Relaxed structures from a DFT study of Sb on Si's site at the 90° Shockley partial in Si (Fd-3m)

They can include metastable forms and reference structures, such as a clean host or a free molecule. Learned potentials proposed many of the starting structures, and made any amorphous part.

The defect in the dipole's cell (SbSi575, charge -1), relaxed in r2SCAN:
576
Lattice="18.8433 -18.9121 -0.0004 21.0148 18.9121 -0.0003 0 0 15.3992" pbc="T T T"
Si 16.461 -12.991 0.037
Si 23.087 -12.988 0.042
Si 18.675 -12.202 0.033
Si 25.258 -12.152 0.038
Si 11.928 -9.86 0.025
Si 7.474 -6.662 0.047
Si 9.704 -5.793 0.043
Si 30.734 3.356 0.04
Si 30.72 5.776 0.032
Si 32.95 6.652 0.037
Si 26.252 9.054 0.002
Si 28.494 9.85 0.028
Si 15.171 12.172 0.026
Si 21.755 12.212 0.032
Si 17.346 13.003 0.031
Si 23.97 12.998 0.042
Si 21.012 -16.15 0.09
Si 16.562 -15.351 0.072
Si 9.694 -3.376 0.065
Si 31.833 -2.889 0.074
Si 5.071 -2.749 0.101
Si 37.987 -0.387 0.145
Si 35.368 2.756 0.078
Si 8.646 2.899 0.128
Si 4.344 3.57 0.096
Si 17.254 15.355 0.073
Si 23.875 15.358 0.081
Si 19.431 16.163 0.079
Si 4.747 -0.392 0.25
Si 2.493 0.404 0.174
Si 35.745 0.405 0.183
Si 31.536 -0.585 0.275
Si 9.09 0.62 0.528
Si 11.356 0.63 1.426
Sb 29.149 -0.488 1.699
Si 15.734 -0.398 1.698
Si 24.63 0.411 1.746
Si 26.406 -3.585 1.838
Si 13.145 -3.478 1.825
Si 19.893 -3.542 1.839
Si 28.639 -2.992 1.839
Si 15.443 -2.744 1.824
Si 22.127 -2.734 1.836
Si 22.378 -0.381 1.786
Si 17.992 0.394 1.766
Si 18.277 2.743 1.824
Si 24.953 2.752 1.845
Si 11.773 2.912 1.786
Si 20.513 3.55 1.84
Si 27.254 3.476 1.847
Si 13.987 3.598 1.807
Si 14.051 5.936 1.847
Si 15.292 -9.846 1.924
Si 21.945 -9.845 1.92
Si 28.521 -9.79 1.872
Si 17.523 -9.059 1.916
Si 24.14 -9.037 1.914
Si 30.74 -6.779 1.871
Si 17.555 -6.695 1.878
Si 24.157 -6.695 1.88
Si 13.081 -5.86 1.877
Si 19.787 -5.902 1.874
Si 26.36 -5.924 1.863
Si 20.626 5.909 1.873
Si 27.331 5.856 1.89
Si 29.595 6.611 1.949
Si 16.257 6.705 1.869
Si 22.859 6.7 1.884
Si 9.686 6.805 1.864
Si 16.281 9.049 1.905
Si 22.896 9.063 1.918
Si 11.905 9.816 1.871
Si 25.128 9.847 1.93
Si 18.477 9.856 1.915
Si 17.7 -16.144 2.006
Si 19.895 -15.35 2.007
Si 13.091 -13.032 1.967
Si 19.788 -12.995 1.964
Si 15.317 -12.217 1.956
Si 21.984 -12.199 1.961
Si 10.812 -9.036 1.952
Si 10.825 -6.63 1.956
Si 32.92 -5.972 1.956
Si 6.319 -5.89 1.976
Si 32.869 -3.643 2.011
Si 6.248 -3.517 2.013
Si 35.002 -2.755 2.004
Si 8.467 -2.651 2.025
Si 31.958 2.631 1.993
Si 5.441 2.769 2.031
Si 34.175 3.508 1.992
Si 7.568 3.664 2.04
Si 7.509 5.996 1.969
Si 29.608 9.019 1.952
Si 18.442 12.21 1.952
Si 25.106 12.217 1.962
Si 20.641 13.004 1.961
Si 20.54 15.36 2
Si 22.738 16.152 2.012
Si 1.425 -0.398 2.092
Si 34.674 -0.403 2.118
Si 39.036 0.41 2.078
Si 32.409 0.294 2.247
Si 5.812 0.422 2.2
Si 8.089 -0.312 2.387
Si 12.37 -0.306 3.421
Si 14.661 0.404 3.598
Si 12.023 -2.649 3.741
Si 19.06 -0.401 3.703
Si 25.584 -0.395 3.708
Si 21.307 0.41 3.718
Si 27.779 0.383 3.727
Si 14.992 2.749 3.724
Si 10.773 3.761 3.736
Si 18.635 -9.846 3.846
Si 25.224 -9.824 3.843
Si 14.163 -9.059 3.844
Si 20.849 -9.052 3.841
Si 27.419 -9.047 3.801
Si 14.193 -6.676 3.807
Si 20.875 -6.694 3.805
Si 27.42 -6.728 3.791
Si 29.644 -6.069 3.797
Si 16.446 -5.908 3.798
Si 23.087 -5.891 3.801
Si 29.657 -3.771 3.791
Si 16.544 -3.544 3.756
Si 23.179 -3.536 3.77
Si 18.804 -2.754 3.76
Si 25.396 -2.749 3.765
Si 28.339 2.686 3.801
Si 21.593 2.76 3.766
Si 17.214 3.539 3.752
Si 23.853 3.549 3.774
Si 17.321 5.896 3.789
Si 23.963 5.911 3.807
Si 10.779 6.067 3.777
Si 12.998 6.743 3.776
Si 19.535 6.7 3.802
Si 26.219 6.676 3.818
Si 13.003 9.064 3.797
Si 19.569 9.058 3.836
Si 15.2 9.839 3.834
Si 21.785 9.851 3.847
Si 21.011 -16.153 3.94
Si 16.554 -15.355 3.922
Si 16.456 -12.996 3.886
Si 23.084 -12.992 3.892
Si 18.67 -12.206 3.883
Si 25.255 -12.157 3.888
Si 11.924 -9.865 3.875
Si 7.475 -6.663 3.895
Si 9.705 -5.794 3.892
Si 9.696 -3.377 3.914
Si 31.772 -2.865 3.934
Si 35.358 2.75 3.929
Si 30.71 3.34 3.893
Si 4.343 3.568 3.946
Si 30.707 5.766 3.883
Si 32.94 6.644 3.886
Si 26.252 9.055 3.851
Si 28.494 9.849 3.876
Si 15.169 12.173 3.875
Si 21.755 12.211 3.881
Si 17.344 13.005 3.881
Si 23.97 12.998 3.892
Si 17.248 15.357 3.924
Si 23.875 15.358 3.931
Si 19.426 16.162 3.932
Si 5.072 -2.75 3.95
Si 37.963 -0.391 4.006
Si 2.493 0.403 4.026
Si 35.706 0.396 4.046
Si 8.648 2.899 3.977
Si 4.747 -0.393 4.1
Si 31.282 -0.577 4.206
Si 9.094 0.621 4.377
Si 11.358 0.63 5.275
Si 29.042 -0.589 5.383
Si 15.732 -0.398 5.55
Si 17.99 0.394 5.622
Si 24.571 0.418 5.644
Si 11.774 2.912 5.636
Si 28.52 -9.794 5.722
Si 30.742 -6.794 5.727
Si 17.552 -6.697 5.729
Si 24.158 -6.694 5.729
Si 13.081 -5.86 5.727
Si 19.783 -5.905 5.726
Si 26.363 -5.924 5.712
Si 26.425 -3.586 5.688
Si 13.145 -3.478 5.675
Si 19.886 -3.546 5.693
Si 28.633 -2.882 5.667
Si 15.443 -2.745 5.675
Si 22.116 -2.737 5.694
Si 22.339 -0.383 5.663
Si 18.275 2.743 5.676
Si 24.943 2.758 5.703
Si 27.242 3.512 5.722
Si 13.988 3.598 5.657
Si 20.51 3.55 5.693
Si 14.051 5.937 5.697
Si 20.625 5.909 5.724
Si 16.257 6.704 5.718
Si 22.858 6.701 5.736
Si 9.686 6.802 5.714
Si 11.907 9.805 5.725
Si 13.087 -13.031 5.816
Si 19.787 -12.995 5.814
Si 15.314 -12.218 5.805
Si 21.984 -12.199 5.811
Si 15.29 -9.847 5.774
Si 21.945 -9.845 5.77
Si 17.521 -9.061 5.766
Si 10.812 -9.034 5.801
Si 24.139 -9.037 5.764
Si 10.825 -6.628 5.805
Si 32.914 -5.967 5.8
Si 6.32 -5.891 5.825
Si 31.948 2.64 5.847
Si 34.172 3.508 5.841
Si 27.322 5.881 5.753
Si 7.509 5.995 5.819
Si 29.592 6.616 5.8
Si 16.281 9.048 5.754
Si 29.608 9.023 5.802
Si 22.896 9.063 5.768
Si 25.128 9.847 5.78
Si 18.477 9.855 5.764
Si 18.442 12.21 5.8
Si 25.107 12.217 5.811
Si 20.641 13.003 5.81
Si 20.54 15.359 5.849
Si 17.698 -16.145 5.854
Si 19.894 -15.351 5.856
Si 32.851 -3.632 5.852
Si 6.249 -3.518 5.862
Si 34.988 -2.755 5.854
Si 8.469 -2.651 5.874
Si 1.423 -0.399 5.941
Si 39.032 0.409 5.926
Si 5.442 2.769 5.88
Si 7.569 3.663 5.889
Si 22.737 16.152 5.861
Si 34.611 -0.408 5.98
Si 5.817 0.422 6.047
Si 32.307 0.289 6.112
Si 8.093 -0.312 6.234
Si 12.368 -0.306 7.272
Si 28.007 0.314 7.342
Si 14.658 0.405 7.449
Si 25.716 -0.387 7.504
Si 27.424 -6.726 7.638
Si 29.642 -6.047 7.635
Si 16.446 -5.906 7.649
Si 29.646 -3.742 7.603
Si 16.543 -3.543 7.608
Si 23.194 -3.53 7.618
Si 18.801 -2.753 7.615
Si 25.413 -2.734 7.602
Si 12.022 -2.649 7.591
Si 19.049 -0.4 7.565
Si 21.29 0.413 7.589
Si 14.991 2.749 7.575
Si 28.382 2.655 7.614
Si 21.59 2.762 7.621
Si 17.212 3.538 7.603
Si 23.85 3.554 7.631
Si 10.772 3.761 7.587
Si 17.32 5.894 7.638
Si 10.779 6.066 7.627
Si 12.998 6.741 7.629
Si 16.456 -12.994 7.735
Si 23.086 -12.99 7.741
Si 18.671 -12.205 7.732
Si 25.257 -12.155 7.738
Si 11.927 -9.858 7.725
Si 18.637 -9.845 7.696
Si 25.226 -9.821 7.693
Si 14.165 -9.055 7.695
Si 20.851 -9.05 7.69
Si 27.422 -9.045 7.65
Si 7.475 -6.661 7.745
Si 14.193 -6.674 7.657
Si 20.88 -6.691 7.655
Si 23.093 -5.886 7.65
Si 9.705 -5.793 7.742
Si 30.723 3.366 7.745
Si 30.714 5.783 7.735
Si 23.96 5.915 7.661
Si 19.534 6.7 7.652
Si 26.214 6.688 7.678
Si 32.946 6.654 7.737
Si 13.003 9.06 7.651
Si 19.57 9.058 7.684
Si 26.25 9.063 7.706
Si 15.198 9.84 7.68
Si 21.785 9.851 7.696
Si 28.494 9.852 7.727
Si 15.168 12.176 7.719
Si 21.756 12.211 7.73
Si 17.343 13.005 7.729
Si 23.971 12.998 7.74
Si 21.014 -16.152 7.788
Si 16.556 -15.353 7.771
Si 9.696 -3.376 7.764
Si 31.776 -2.878 7.796
Si 5.074 -2.75 7.798
Si 37.953 -0.392 7.848
Si 35.358 2.752 7.776
Si 8.647 2.899 7.827
Si 4.345 3.569 7.794
Si 17.246 15.357 7.771
Si 23.878 15.357 7.778
Si 19.424 16.162 7.778
Si 4.754 -0.393 7.945
Si 2.503 0.405 7.867
Si 35.69 0.396 7.886
Si 31.313 -0.596 8.14
Si 9.092 0.62 8.227
Si 11.356 0.63 9.126
Si 29.07 -0.597 9.182
Si 15.726 -0.397 9.404
Si 26.438 -3.574 9.529
Si 13.143 -3.477 9.525
Si 19.895 -3.541 9.542
Si 28.655 -2.885 9.509
Si 15.441 -2.744 9.526
Si 22.13 -2.733 9.541
Si 22.398 -0.383 9.493
Si 17.981 0.396 9.479
Si 24.661 0.405 9.455
Si 18.273 2.745 9.528
Si 24.964 2.751 9.543
Si 11.773 2.912 9.486
Si 27.268 3.48 9.548
Si 13.986 3.597 9.508
Si 20.507 3.553 9.546
Si 14.051 5.935 9.549
Si 15.294 -9.843 9.623
Si 21.949 -9.841 9.62
Si 28.521 -9.792 9.573
Si 17.525 -9.057 9.616
Si 24.144 -9.032 9.613
Si 30.738 -6.777 9.57
Si 17.557 -6.694 9.579
Si 24.166 -6.688 9.578
Si 13.081 -5.859 9.578
Si 19.789 -5.901 9.576
Si 26.371 -5.914 9.559
Si 20.623 5.912 9.576
Si 27.333 5.861 9.59
Si 16.257 6.704 9.566
Si 22.856 6.704 9.588
Si 9.687 6.804 9.565
Si 16.282 9.047 9.599
Si 22.895 9.066 9.619
Si 11.904 9.818 9.572
Si 18.478 9.854 9.612
Si 25.126 9.854 9.632
Si 18.445 12.208 9.647
Si 17.704 -16.142 9.7
Si 19.899 -15.348 9.703
Si 13.093 -13.023 9.666
Si 19.791 -12.993 9.662
Si 15.32 -12.213 9.655
Si 21.987 -12.196 9.66
Si 10.813 -9.032 9.652
Si 10.825 -6.627 9.655
Si 32.92 -5.976 9.65
Si 6.32 -5.89 9.676
Si 32.864 -3.645 9.706
Si 6.249 -3.517 9.712
Si 34.997 -2.757 9.706
Si 8.468 -2.651 9.724
Si 31.962 2.651 9.699
Si 5.442 2.769 9.73
Si 34.184 3.518 9.692
Si 7.569 3.664 9.739
Si 7.509 5.996 9.669
Si 29.595 6.622 9.651
Si 29.608 9.026 9.652
Si 25.106 12.222 9.663
Si 20.643 13.002 9.658
Si 20.544 15.358 9.694
Si 22.741 16.151 9.707
Si 1.435 -0.398 9.778
Si 34.645 -0.407 9.84
Si 39.05 0.413 9.755
Si 5.815 0.422 9.897
Si 32.359 0.31 9.998
Si 8.091 -0.312 10.085
Si 12.364 -0.306 11.123
Si 28.074 0.3 11.207
Si 14.653 0.405 11.301
Si 25.431 -2.731 11.45
Si 12.021 -2.649 11.442
Si 19.069 -0.399 11.404
Si 25.764 -0.388 11.351
Si 21.323 0.409 11.418
Si 14.989 2.749 11.426
Si 10.771 3.761 11.437
Si 18.641 -9.84 11.545
Si 25.229 -9.818 11.543
Si 14.168 -9.052 11.544
Si 20.855 -9.045 11.54
Si 27.424 -9.038 11.5
Si 14.195 -6.671 11.507
Si 20.886 -6.687 11.504
Si 27.429 -6.717 11.488
Si 29.647 -6.034 11.486
Si 16.449 -5.904 11.498
Si 23.1 -5.88 11.499
Si 29.659 -3.726 11.46
Si 16.546 -3.541 11.457
Si 23.207 -3.524 11.466
Si 18.807 -2.751 11.462
Si 28.399 2.653 11.462
Si 21.599 2.761 11.464
Si 17.21 3.541 11.454
Si 23.862 3.548 11.471
Si 17.318 5.898 11.489
Si 23.965 5.911 11.506
Si 10.779 6.067 11.478
Si 12.997 6.745 11.477
Si 19.533 6.702 11.503
Si 26.22 6.68 11.515
Si 13.002 9.066 11.497
Si 19.569 9.06 11.535
Si 26.252 9.059 11.55
Si 15.202 9.832 11.528
Si 21.784 9.853 11.547
Si 21.013 -16.151 11.638
Si 16.568 -15.347 11.618
Si 16.464 -12.988 11.585
Si 23.087 -12.989 11.591
Si 18.677 -12.2 11.582
Si 25.258 -12.152 11.588
Si 11.929 -9.855 11.575
Si 7.474 -6.661 11.596
Si 9.704 -5.793 11.593
Si 9.694 -3.376 11.615
Si 31.799 -2.882 11.647
Si 5.072 -2.749 11.649
Si 35.375 2.76 11.623
Si 30.736 3.375 11.595
Si 4.345 3.57 11.644
Si 30.72 5.789 11.584
Si 32.952 6.659 11.588
Si 28.494 9.852 11.578
Si 15.177 12.163 11.565
Si 21.755 12.212 11.581
Si 17.349 13 11.577
Si 23.97 13 11.592
Si 17.259 15.351 11.618
Si 23.876 15.359 11.629
Si 19.435 16.161 11.624
Si 38 -0.389 11.681
Si 2.497 0.404 11.717
Si 35.765 0.412 11.71
Si 8.646 2.899 11.677
Si 4.749 -0.392 11.795
Si 31.379 -0.595 11.998
Si 9.089 0.621 12.079
Si 11.354 0.63 12.977
Si 29.143 -0.583 13.077
Si 15.732 -0.397 13.248
Si 22.407 -0.383 13.335
Si 17.991 0.395 13.317
Si 24.672 0.404 13.293
Si 11.772 2.912 13.337
Si 28.521 -9.789 13.422
Si 30.741 -6.776 13.419
Si 17.559 -6.692 13.428
Si 24.171 -6.682 13.428
Si 13.082 -5.858 13.427
Si 19.791 -5.899 13.424
Si 26.377 -5.906 13.41
Si 26.453 -3.565 13.38
Si 13.144 -3.477 13.375
Si 19.898 -3.54 13.389
Si 28.67 -2.864 13.368
Si 15.443 -2.744 13.374
Si 22.134 -2.732 13.386
Si 18.276 2.745 13.374
Si 24.968 2.752 13.389
Si 27.267 3.494 13.384
Si 13.985 3.599 13.358
Si 20.512 3.551 13.39
Si 14.05 5.938 13.397
Si 20.625 5.91 13.423
Si 27.334 5.869 13.433
Si 16.256 6.706 13.419
Si 22.859 6.701 13.434
Si 9.686 6.806 13.414
Si 11.905 9.818 13.421
Si 13.102 -13.016 13.515
Si 19.792 -12.992 13.513
Si 15.326 -12.208 13.505
Si 21.988 -12.194 13.51
Si 15.297 -9.839 13.473
Si 21.951 -9.839 13.47
Si 17.527 -9.054 13.465
Si 10.813 -9.032 13.502
Si 24.146 -9.028 13.463
Si 10.825 -6.627 13.506
Si 32.93 -5.991 13.493
Si 6.319 -5.89 13.526
Si 32.887 -3.668 13.545
Si 35.012 -2.76 13.547
Si 31.985 2.665 13.54
Si 34.199 3.528 13.539
Si 7.509 5.997 13.519
Si 29.598 6.621 13.501
Si 16.281 9.05 13.454
Si 29.609 9.026 13.502
Si 22.896 9.064 13.468
Si 25.128 9.847 13.48
Si 18.477 9.855 13.464
Si 18.444 12.209 13.5
Si 25.106 12.217 13.512
Si 20.642 13.004 13.51
Si 20.543 15.36 13.548
Si 17.704 -16.141 13.553
Si 19.899 -15.348 13.555
Si 6.247 -3.517 13.563
Si 8.466 -2.651 13.575
Si 1.433 -0.397 13.635
Si 34.736 -0.401 13.646
Si 39.048 0.413 13.615
Si 5.441 2.77 13.58
Si 7.568 3.664 13.589
Si 22.74 16.153 13.56
Si 5.811 0.422 13.748
Si 32.504 0.348 13.769
Si 8.088 -0.312 13.936
Si 12.367 -0.306 14.971
Si 28.009 0.359 14.986
Si 14.659 0.405 15.147
Si 19.067 -0.4 15.248
Si 25.736 -0.382 15.214
Si 27.431 -6.713 15.338
Si 29.653 -6.031 15.337
Si 16.448 -5.905 15.347
Si 23.098 -5.881 15.348
Si 29.683 -3.72 15.305
Si 16.546 -3.542 15.305
Si 23.203 -3.523 15.316
Si 18.806 -2.752 15.308
Si 25.426 -2.729 15.296
Si 12.021 -2.649 15.291
Si 21.318 0.409 15.257
Si 14.992 2.749 15.274
Si 28.383 2.682 15.305
Si 21.599 2.76 15.311
Si 17.213 3.54 15.301
Si 23.861 3.547 15.317
Si 10.771 3.762 15.287
Si 17.32 5.897 15.339
Si 10.779 6.067 15.327
Si 12.997 6.745 15.327
Si 13.002 9.066 15.347
Si 18.64 -9.842 15.395
Si 25.229 -9.817 15.392
Si 14.167 -9.055 15.394
Si 20.854 -9.046 15.389
Si 27.425 -9.035 15.35
Si 14.195 -6.673 15.357
Si 20.884 -6.687 15.353
Si 23.965 5.91 15.355
Si 19.535 6.7 15.351
Si 26.222 6.673 15.367
Si 19.569 9.059 15.386
Si 15.2 9.839 15.384
Si 21.785 9.852 15.397
